Relaxed structures from a DFT study of Ti on Si's site at the Si core of the Frank partial of vacancy type in SiC (P63mc)

They can include metastable forms and reference structures, such as a clean host or a free molecule. Learned potentials proposed many of the starting structures, and made any amorphous part.

The defect in the dipole's cell (C360Si359Ti, charge -2), relaxed in r2SCAN:
720
Lattice="15.9459 -19.0004 0.0069 16.0182 19.0004 0.1043 0 0 12.3107" pbc="T T T"
C 14.191 -6.488 0.044
C 21.254 -8.991 0.051
Si 24.798 -8.018 0.07
C 19.476 -6.546 0.062
C 24.799 -6.148 0.071
Si 15.977 -5.928 0.059
Si 21.232 -5.856 0.066
C 16.02 -4.06 0.088
C 21.238 -4.001 0.076
C 10.702 -3.71 0.061
Si 17.786 -3.436 0.089
Si 12.542 -3.337 0.091
C 17.851 -1.566 0.113
Si 16.118 -0.934 0.132
C 21.245 0.914 0.119
Si 19.528 1.541 0.125
C 8.986 2.868 0.114
C 14.286 3.413 0.144
C 19.489 3.415 0.115
Si 10.73 3.752 0.144
Si 21.264 3.946 0.104
Si 16.029 4.056 0.128
C 10.688 5.611 0.109
Si 7.121 5.754 0.064
C 21.283 5.824 0.096
C 16.009 5.931 0.108
Si 12.458 6.383 0.109
Si 17.774 6.565 0.099
C 7.131 7.66 0.064
C 12.468 8.261 0.092
C 17.769 8.459 0.084
Si 10.66 8.696 0.085
Si 15.994 9.078 0.086
C 10.663 10.576 0.069
C 12.679 -1.511 0.167
Si 10.971 -0.868 0.221
C 16.106 0.931 0.155
Si 14.377 1.552 0.183
C 11.033 0.92 0.279
Si 9.215 1.026 0.389
Si 6.354 0.229 1.224
C 7.995 -3.323 1.407
Si 4.457 -2.309 1.425
C 4.496 -0.358 1.353
Si 0.802 0.325 1.447
C 16.799 -16.749 1.485
C 18.627 -14.196 1.525
C 13.261 -14.014 1.516
Si 15.049 -13.475 1.523
Si 20.412 -13.513 1.549
C 15.054 -11.56 1.546
C 9.734 -11.106 1.526
Si 13.291 -10.822 1.541
C 7.945 -8.396 1.506
Si 11.513 -8.151 1.541
C 6.164 -5.681 1.48
Si 7.968 -5.231 1.465
C 2.632 -2.904 1.456
C 25.504 0.525 1.547
C 6.352 2.287 1.48
Si 2.672 2.88 1.478
C 20.407 -11.584 1.574
Si 18.612 -10.992 1.562
C 18.599 -9.094 1.578
C 13.267 -8.929 1.556
C 23.925 -8.737 1.602
Si 16.83 -8.454 1.574
Si 22.121 -8.289 1.594
C 16.839 -6.566 1.595
C 22.119 -6.422 1.604
C 11.515 -6.268 1.555
Si 18.607 -5.933 1.603
Si 13.335 -5.833 1.586
Si 23.866 -5.66 1.604
C 18.635 -4.064 1.624
C 13.389 -3.983 1.626
C 23.837 -3.828 1.608
Si 15.174 -3.417 1.632
Si 20.391 -3.4 1.623
Si 9.812 -3.013 1.603
C 29.122 -2.927 1.594
Si 25.485 -2.838 1.604
C 20.47 -1.544 1.642
Ti 23.956 -0.803 1.604
C 30.924 -0.301 1.575
Si 27.303 0.568 1.576
C 27.44 2.568 1.601
Si 29.228 3.053 1.602
Si 8.037 3.313 1.628
C 22.12 3.304 1.642
Si 23.899 3.762 1.608
C 8.031 5.224 1.615
C 23.943 5.623 1.615
C 18.642 5.924 1.639
Si 25.761 5.989 1.619
Si 9.778 6.107 1.64
Si 15.126 6.539 1.644
Si 20.425 6.485 1.63
C 9.799 7.99 1.625
Si 7.984 8.387 1.605
C 15.122 8.426 1.627
C 20.421 8.376 1.619
Si 23.996 8.708 1.617
Si 13.329 8.951 1.627
Si 18.66 9.067 1.62
C 13.319 10.85 1.611
C 18.644 10.97 1.607
Si 11.509 11.321 1.606
Si 22.203 11.405 1.604
Si 16.86 11.631 1.607
C 11.497 13.234 1.599
C 16.845 13.554 1.593
Si 13.218 14.102 1.596
Si 18.64 14.17 1.584
Si 14.98 16.76 1.578
C 15.261 -1.554 1.67
Si 13.538 -0.914 1.703
Si 18.718 -0.938 1.652
C 13.553 0.928 1.732
C 18.684 0.926 1.675
Si 22.211 1.426 1.668
Si 16.953 1.559 1.686
C 11.673 3.325 1.693
C 16.891 3.438 1.667
Si 13.406 3.994 1.679
Si 18.646 4.045 1.654
C 13.369 5.846 1.651
C 9.942 -1.179 1.79
Si 11.818 1.51 1.791
C 8.757 -0.07 2.039
C 7.279 -0.564 2.609
Si 7.178 -2.515 2.901
Si 3.57 0.305 2.928
C 14.071 -16.683 3.034
Si 15.889 -16.094 3.032
Si 8.846 -7.859 3.045
C 8.83 -5.956 3.022
Si 5.312 -4.954 3.012
C 5.346 -3.008 2.973
C 1.732 -0.324 2.974
C 3.595 2.239 3.007
Si 5.408 2.91 3.029
C 15.929 -14.166 3.058
Si 17.722 -13.552 3.068
Si 12.393 -13.296 3.059
C 17.724 -11.633 3.095
C 12.391 -11.381 3.077
Si 15.949 -10.965 3.091
Si 21.268 -10.877 3.12
Si 10.639 -10.577 3.068
C 15.937 -9.07 3.108
C 21.254 -8.991 3.126
C 10.601 -8.682 3.074
Si 14.178 -8.366 3.101
Si 19.474 -8.43 3.123
Si 24.798 -8.019 3.139
C 14.191 -6.488 3.123
C 19.476 -6.547 3.14
C 24.799 -6.149 3.138
Si 15.978 -5.928 3.137
Si 21.232 -5.857 3.145
Si 10.657 -5.576 3.094
Si 26.517 -5.225 3.138
C 10.702 -3.71 3.138
C 26.495 -3.302 3.14
Si 28.169 -2.314 3.133
C 28.135 -0.258 3.125
Si 29.993 0.358 3.123
Si 24.632 1.216 3.058
C 24.723 3.073 3.14
Si 26.57 3.319 3.138
C 5.389 4.875 3.08
Si 7.121 5.754 3.141
C 7.131 7.66 3.14
C 10.663 10.576 3.145
C 21.306 10.836 3.145
C 15.976 10.982 3.149
Si 14.175 11.56 3.147
Si 19.541 11.578 3.143
C 14.151 13.499 3.136
C 19.53 13.501 3.126
Si 15.931 14.189 3.13
C 15.912 16.117 3.117
Si 17.732 16.75 3.099
C 16.02 -4.06 3.166
C 21.237 -4.002 3.162
Si 17.786 -3.436 3.167
Si 12.541 -3.337 3.169
Si 22.975 -3.296 3.162
C 17.852 -1.565 3.192
C 12.678 -1.511 3.244
Si 16.119 -0.934 3.207
Si 21.306 -0.915 3.221
C 16.108 0.93 3.226
C 21.276 0.914 3.239
Si 19.544 1.54 3.217
C 8.985 2.868 3.191
C 14.287 3.412 3.22
C 19.494 3.414 3.193
Si 10.73 3.752 3.221
Si 21.268 3.944 3.18
Si 16.03 4.056 3.204
C 26.615 5.249 3.158
C 10.688 5.611 3.186
C 21.285 5.822 3.166
C 16.009 5.931 3.184
Si 23.083 6.305 3.153
Si 12.458 6.383 3.186
Si 17.774 6.564 3.175
C 23.08 8.189 3.155
C 12.468 8.261 3.169
C 17.769 8.459 3.161
Si 10.66 8.696 3.162
Si 21.326 8.94 3.154
Si 15.994 9.078 3.163
C 23.042 -1.463 3.293
Si 10.971 -0.868 3.298
Si 14.379 1.552 3.256
C 11.032 0.92 3.355
Si 9.214 1.026 3.466
Si 6.354 0.228 4.302
C 4.497 -0.359 4.431
Si 7.968 -5.231 4.542
C 7.995 -3.323 4.485
C 2.632 -2.905 4.534
Si 4.458 -2.309 4.503
Si 0.801 0.324 4.528
C 16.798 -16.751 4.565
C 18.627 -14.198 4.603
C 13.245 -14.035 4.594
Si 15.039 -13.487 4.6
Si 20.412 -13.514 4.627
C 15.048 -11.567 4.624
C 9.734 -11.105 4.604
Si 18.612 -10.992 4.64
Si 13.289 -10.823 4.62
C 13.266 -8.93 4.634
C 7.945 -8.396 4.583
Si 11.513 -8.152 4.619
C 11.515 -6.268 4.633
C 6.164 -5.682 4.558
C 25.33 0.434 4.64
C 6.352 2.287 4.558
Si 2.672 2.879 4.556
C 20.406 -11.584 4.651
C 18.599 -9.094 4.657
C 23.927 -8.739 4.678
Si 16.83 -8.454 4.653
Si 22.12 -8.297 4.671
C 16.839 -6.567 4.674
C 22.116 -6.435 4.682
Si 18.606 -5.934 4.681
Si 13.334 -5.833 4.664
Si 23.867 -5.7 4.684
C 18.632 -4.066 4.703
C 13.388 -3.984 4.703
C 23.845 -3.893 4.69
Si 15.173 -3.417 4.709
Si 20.383 -3.401 4.704
Si 9.812 -3.013 4.681
Si 25.487 -2.953 4.681
C 29.12 -2.929 4.673
C 15.26 -1.553 4.747
C 20.434 -1.546 4.745
Si 24.198 -1.082 4.694
Si 18.699 -0.935 4.741
C 30.921 -0.304 4.658
Si 27.225 0.518 4.654
C 27.387 2.519 4.679
Si 29.201 3.025 4.679
Si 8.037 3.313 4.705
C 22.102 3.339 4.731
C 16.889 3.44 4.743
Si 23.89 3.77 4.685
Si 18.644 4.046 4.73
C 8.032 5.223 4.692
C 23.941 5.629 4.688
C 13.37 5.845 4.727
C 18.642 5.925 4.715
Si 25.76 5.991 4.697
Si 9.779 6.106 4.717
Si 15.126 6.538 4.72
Si 20.424 6.486 4.704
C 9.8 7.989 4.702
Si 7.985 8.385 4.681
C 15.123 8.425 4.704
C 20.421 8.377 4.694
Si 23.996 8.708 4.694
Si 13.33 8.95 4.704
Si 18.66 9.068 4.696
C 13.319 10.848 4.688
C 18.644 10.97 4.684
Si 11.509 11.317 4.682
Si 22.203 11.404 4.682
Si 16.86 11.631 4.684
C 11.494 13.23 4.673
C 16.845 13.553 4.671
Si 13.217 14.099 4.673
Si 18.64 14.17 4.662
Si 14.979 16.758 4.657
Si 13.537 -0.914 4.779
C 13.552 0.928 4.806
C 18.671 0.928 4.751
Si 22.183 1.478 4.83
Si 16.945 1.562 4.76
C 11.673 3.325 4.77
Si 13.406 3.994 4.756
C 9.941 -1.179 4.867
Si 11.818 1.51 4.867
C 8.757 -0.07 5.117
C 7.28 -0.564 5.687
Si 7.178 -2.515 5.979
Si 3.57 0.304 6.006
C 14.055 -16.692 6.111
Si 15.88 -16.099 6.109
C 15.923 -14.171 6.135
Si 17.718 -13.555 6.146
Si 12.386 -13.303 6.137
Si 10.638 -10.578 6.146
Si 8.846 -7.859 6.122
C 8.829 -5.957 6.099
Si 5.312 -4.955 6.09
C 5.346 -3.008 6.051
C 1.731 -0.326 6.052
Si 24.466 1.251 6.112
C 3.594 2.238 6.085
Si 5.408 2.91 6.107
C 17.722 -11.635 6.173
C 12.388 -11.386 6.154
Si 15.946 -10.969 6.168
Si 21.268 -10.879 6.198
C 15.936 -9.073 6.185
C 21.254 -8.994 6.205
C 10.6 -8.683 6.152
Si 14.177 -8.367 6.179
Si 19.475 -8.43 6.2
Si 24.801 -8.031 6.221
C 14.19 -6.489 6.201
C 19.478 -6.545 6.218
C 24.802 -6.167 6.222
Si 15.977 -5.929 6.215
Si 21.236 -5.859 6.222
Si 10.657 -5.576 6.171
Si 26.52 -5.247 6.221
C 16.017 -4.06 6.244
C 21.246 -3.998 6.236
C 10.702 -3.71 6.216
Si 17.782 -3.436 6.245
Si 12.541 -3.336 6.246
Si 22.99 -3.306 6.226
C 26.492 -3.323 6.221
Si 28.163 -2.325 6.211
C 23.138 -1.418 6.245
C 28.091 -0.272 6.201
Si 29.972 0.352 6.199
C 24.708 3.085 6.219
Si 26.548 3.309 6.223
C 5.389 4.874 6.158
C 26.609 5.241 6.234
Si 7.121 5.753 6.219
C 21.279 5.837 6.246
Si 23.081 6.307 6.232
C 7.131 7.659 6.218
C 23.08 8.19 6.232
C 12.47 8.258 6.247
C 17.77 8.46 6.238
Si 10.663 8.692 6.239
Si 21.325 8.94 6.232
Si 15.994 9.078 6.24
C 10.666 10.57 6.223
C 21.305 10.836 6.222
C 15.976 10.981 6.226
Si 14.175 11.558 6.225
Si 19.54 11.578 6.22
C 14.15 13.497 6.214
C 19.53 13.501 6.203
Si 15.93 14.188 6.208
C 15.911 16.116 6.195
Si 17.732 16.749 6.177
C 17.84 -1.566 6.274
C 12.677 -1.51 6.321
Si 16.111 -0.933 6.288
Si 21.334 -0.91 6.269
C 16.1 0.931 6.302
C 21.223 0.913 6.322
Si 19.511 1.543 6.297
Si 14.374 1.552 6.333
C 8.985 2.868 6.269
C 14.285 3.413 6.297
C 19.485 3.418 6.272
Si 10.73 3.752 6.298
Si 21.253 3.967 6.264
Si 16.028 4.056 6.281
C 10.689 5.61 6.263
C 16.009 5.931 6.261
Si 12.459 6.381 6.264
Si 17.774 6.565 6.252
Si 10.97 -0.868 6.375
C 11.032 0.921 6.433
Si 9.215 1.026 6.544
Si 6.355 0.228 7.38
C 4.497 -0.359 7.508
C 16.793 -16.753 7.641
C 6.164 -5.682 7.636
Si 7.968 -5.231 7.62
C 7.995 -3.323 7.562
C 2.633 -2.905 7.612
Si 4.458 -2.31 7.58
Si 0.796 0.322 7.603
C 6.352 2.287 7.635
Si 2.669 2.878 7.633
C 18.625 -14.199 7.68
C 13.241 -14.039 7.672
Si 15.035 -13.49 7.678
Si 20.411 -13.515 7.704
C 15.046 -11.57 7.702
C 20.406 -11.586 7.729
C 9.734 -11.107 7.682
Si 18.611 -10.993 7.718
Si 13.288 -10.826 7.697
C 18.599 -9.095 7.734
C 13.266 -8.932 7.711
Si 16.83 -8.455 7.73
C 7.945 -8.397 7.661
Si 22.12 -8.299 7.749
Si 11.512 -8.152 7.697
C 11.514 -6.268 7.711
Si 13.334 -5.833 7.741
C 30.91 -0.307 7.731
C 25.255 0.466 7.703
Si 27.179 0.52 7.732
C 16.844 13.553 7.748
Si 18.64 14.169 7.739
Si 14.975 16.755 7.734
C 23.927 -8.744 7.758
C 16.839 -6.567 7.751
C 22.117 -6.436 7.76
Si 18.607 -5.934 7.759
Si 23.867 -5.703 7.761
C 18.634 -4.065 7.779
C 13.387 -3.984 7.781
C 23.841 -3.89 7.763
Si 15.171 -3.417 7.787
Si 20.389 -3.402 7.778
Si 9.812 -3.013 7.758
Si 25.486 -2.953 7.762
C 29.116 -2.933 7.75
C 15.253 -1.553 7.825
C 20.461 -1.549 7.796
Si 24.203 -1.079 7.753
Si 18.708 -0.936 7.807
C 18.649 0.925 7.827
Si 16.932 1.561 7.838
C 27.376 2.515 7.757
Si 29.191 3.019 7.758
Si 8.037 3.313 7.783
C 11.673 3.325 7.848
C 22.087 3.348 7.803
C 16.884 3.44 7.821
Si 23.879 3.768 7.768
Si 13.405 3.993 7.834
Si 18.639 4.049 7.81
C 8.032 5.223 7.77
C 23.937 5.629 7.768
C 13.37 5.845 7.806
C 18.64 5.928 7.793
Si 25.756 5.987 7.776
Si 9.779 6.105 7.795
Si 15.127 6.538 7.799
Si 20.421 6.492 7.785
C 9.8 7.987 7.78
Si 7.985 8.382 7.76
C 15.124 8.425 7.783
C 20.42 8.381 7.774
Si 23.996 8.707 7.773
Si 13.331 8.948 7.782
Si 18.659 9.069 7.775
C 13.32 10.846 7.766
C 18.643 10.97 7.762
Si 11.51 11.312 7.762
Si 22.203 11.404 7.76
Si 16.86 11.631 7.762
C 11.496 13.224 7.755
Si 13.217 14.095 7.752
C 9.942 -1.179 7.945
Si 13.533 -0.913 7.857
C 13.551 0.929 7.885
Si 11.817 1.51 7.945
Si 22.148 1.481 7.877
C 8.757 -0.069 8.195
C 7.28 -0.564 8.765
C 5.346 -3.008 9.129
Si 7.178 -2.515 9.057
C 1.731 -0.326 9.126
Si 3.57 0.304 9.082
C 14.054 -16.692 9.187
Si 15.879 -16.099 9.186
C 15.922 -14.172 9.213
Si 17.718 -13.555 9.223
Si 12.384 -13.304 9.215
C 17.722 -11.635 9.25
C 12.388 -11.386 9.232
Si 15.945 -10.969 9.245
Si 10.638 -10.579 9.223
C 10.6 -8.683 9.229
Si 8.846 -7.859 9.2
C 8.829 -5.957 9.177
Si 10.657 -5.576 9.249
Si 5.312 -4.955 9.167
C 3.594 2.238 9.162
Si 5.408 2.91 9.184
C 5.389 4.874 9.235
Si 21.268 -10.879 9.276
C 15.936 -9.073 9.262
C 21.254 -8.994 9.283
Si 14.177 -8.367 9.255
Si 19.475 -8.43 9.278
Si 24.801 -8.03 9.299
C 14.19 -6.489 9.277
C 19.478 -6.545 9.295
C 24.802 -6.166 9.299
Si 15.977 -5.929 9.292
Si 21.236 -5.858 9.3
Si 26.519 -5.245 9.302
C 16.017 -4.06 9.32
C 21.245 -3.999 9.312
C 10.702 -3.71 9.294
Si 17.782 -3.436 9.32
Si 12.541 -3.336 9.324
Si 22.989 -3.304 9.302
C 26.491 -3.322 9.299
Si 28.16 -2.324 9.289
C 17.839 -1.566 9.339
C 23.134 -1.417 9.276
Si 21.329 -0.909 9.33
C 28.082 -0.272 9.271
Si 29.967 0.352 9.272
Si 24.421 1.252 9.257
C 8.986 2.868 9.347
C 24.705 3.086 9.299
Si 26.542 3.305 9.302
C 19.48 3.418 9.349
Si 21.25 3.968 9.34
C 26.608 5.24 9.312
C 10.689 5.61 9.342
Si 7.121 5.753 9.297
C 21.277 5.838 9.326
C 16.009 5.931 9.34
Si 23.081 6.306 9.313
Si 12.459 6.381 9.342
Si 17.774 6.566 9.332
C 7.131 7.659 9.297
C 23.08 8.189 9.311
C 12.47 8.258 9.325
C 17.77 8.46 9.317
Si 10.662 8.692 9.318
Si 21.325 8.94 9.312
Si 15.994 9.078 9.319
C 10.666 10.57 9.302
C 21.305 10.836 9.301
C 15.976 10.981 9.304
Si 14.175 11.558 9.303
Si 19.54 11.578 9.299
C 14.15 13.497 9.292
C 19.53 13.501 9.281
Si 15.93 14.188 9.286
C 15.911 16.116 9.271
Si 17.731 16.749 9.254
C 12.678 -1.51 9.401
Si 16.11 -0.933 9.36
C 16.098 0.932 9.383
C 21.194 0.911 9.372
Si 19.496 1.543 9.366
Si 14.372 1.552 9.413
C 14.284 3.413 9.376
Si 10.73 3.752 9.377
Si 16.028 4.057 9.36
Si 10.971 -0.868 9.455
C 11.033 0.921 9.512
Si 9.215 1.026 9.622
Si 6.354 0.228 10.457
C 7.995 -3.323 10.64
C 4.497 -0.359 10.585
C 16.798 -16.751 10.716
C 13.244 -14.036 10.749
C 7.945 -8.397 10.739
C 6.164 -5.682 10.713
Si 7.968 -5.231 10.698
C 2.632 -2.905 10.689
Si 4.458 -2.309 10.658
Si 0.8 0.323 10.677
C 6.352 2.287 10.713
Si 2.671 2.879 10.709
C 18.627 -14.198 10.757
Si 15.038 -13.488 10.756
Si 20.412 -13.514 10.782
C 15.048 -11.568 10.78
C 20.406 -11.585 10.807
C 9.734 -11.106 10.759
Si 18.612 -10.992 10.794
Si 13.289 -10.824 10.774
C 18.599 -9.094 10.811
C 13.266 -8.93 10.788
C 23.927 -8.739 10.838
Si 16.83 -8.454 10.806
Si 22.12 -8.297 10.827
Si 11.513 -8.152 10.774
C 16.838 -6.567 10.827
C 22.116 -6.434 10.837
C 11.515 -6.268 10.788
Si 18.605 -5.935 10.836
Si 13.334 -5.833 10.818
Si 23.867 -5.698 10.837
C 23.844 -3.891 10.837
Si 9.812 -3.013 10.836
Si 25.483 -2.944 10.841
C 29.119 -2.929 10.826
C 20.43 -1.55 10.85
Si 24.189 -1.069 10.81
C 30.919 -0.304 10.802
C 25.306 0.447 10.773
Si 27.205 0.519 10.816
C 27.384 2.517 10.835
Si 29.197 3.023 10.837
Si 23.884 3.763 10.847
C 8.032 5.223 10.848
C 23.939 5.627 10.85
Si 7.985 8.385 10.839
C 13.319 10.848 10.845
C 18.644 10.97 10.84
Si 11.509 11.317 10.841
Si 22.203 11.404 10.838
Si 16.86 11.631 10.84
C 11.494 13.23 10.836
C 16.844 13.553 10.826
Si 13.217 14.099 10.83
Si 18.64 14.17 10.817
Si 14.978 16.757 10.81
C 18.631 -4.067 10.854
C 13.388 -3.983 10.859
Si 15.173 -3.417 10.865
Si 20.382 -3.402 10.852
C 15.26 -1.553 10.903
Si 13.538 -0.914 10.936
Si 18.695 -0.935 10.875
C 18.653 0.927 10.907
Si 22.177 1.468 10.871
Si 16.935 1.562 10.919
Si 8.037 3.313 10.861
C 11.673 3.325 10.927
C 22.095 3.34 10.87
C 16.886 3.44 10.901
Si 13.406 3.994 10.913
Si 18.641 4.047 10.889
C 13.37 5.845 10.885
C 18.641 5.927 10.873
Si 25.758 5.988 10.854
Si 9.779 6.106 10.873
Si 15.127 6.538 10.877
Si 20.423 6.488 10.867
C 9.8 7.989 10.858
C 15.123 8.425 10.861
C 20.42 8.378 10.854
Si 23.996 8.707 10.851
Si 13.33 8.95 10.86
Si 18.66 9.068 10.854
C 9.942 -1.179 11.023
C 13.553 0.929 10.966
Si 11.818 1.51 11.025
C 8.757 -0.069 11.272
C 7.28 -0.563 11.842
Si 7.178 -2.515 12.134
Si 5.312 -4.954 12.245
C 5.346 -3.008 12.206
C 23.044 -1.455 12.232
C 1.731 -0.324 12.204
Si 3.57 0.305 12.16
C 3.595 2.239 12.239
C 14.07 -16.683 12.263
Si 15.888 -16.094 12.262
C 15.928 -14.166 12.29
Si 17.722 -13.552 12.3
Si 12.391 -13.297 12.292
C 17.724 -11.633 12.327
C 12.39 -11.381 12.31
Si 15.948 -10.965 12.322
Si 10.639 -10.578 12.3
C 15.937 -9.071 12.339
C 10.601 -8.682 12.307
Si 14.178 -8.366 12.333
Si 8.846 -7.859 12.278
C 8.83 -5.956 12.255
Si 10.657 -5.576 12.327
C 28.133 -0.26 12.345
Si 29.991 0.357 12.345
Si 24.575 1.215 12.346
Si 5.408 2.91 12.261
C 5.389 4.875 12.313
C 15.912 16.117 12.349
Si 17.732 16.75 12.331
Si 21.268 -10.877 12.354
Si 19.474 -8.43 12.355
Si 26.517 -5.224 12.383
Si 22.976 -3.292 12.366
C 26.494 -3.302 12.377
Si 28.168 -2.313 12.366
Si 21.302 -0.911 12.374
C 24.72 3.075 12.378
Si 26.563 3.315 12.383
C 26.614 5.247 12.389
Si 23.083 6.304 12.39
C 23.08 8.188 12.389
Si 21.326 8.94 12.39
C 21.305 10.836 12.379
C 15.976 10.982 12.382
Si 14.175 11.56 12.381
Si 19.541 11.578 12.376
C 14.151 13.499 12.369
C 19.53 13.501 12.359
Si 15.93 14.189 12.363
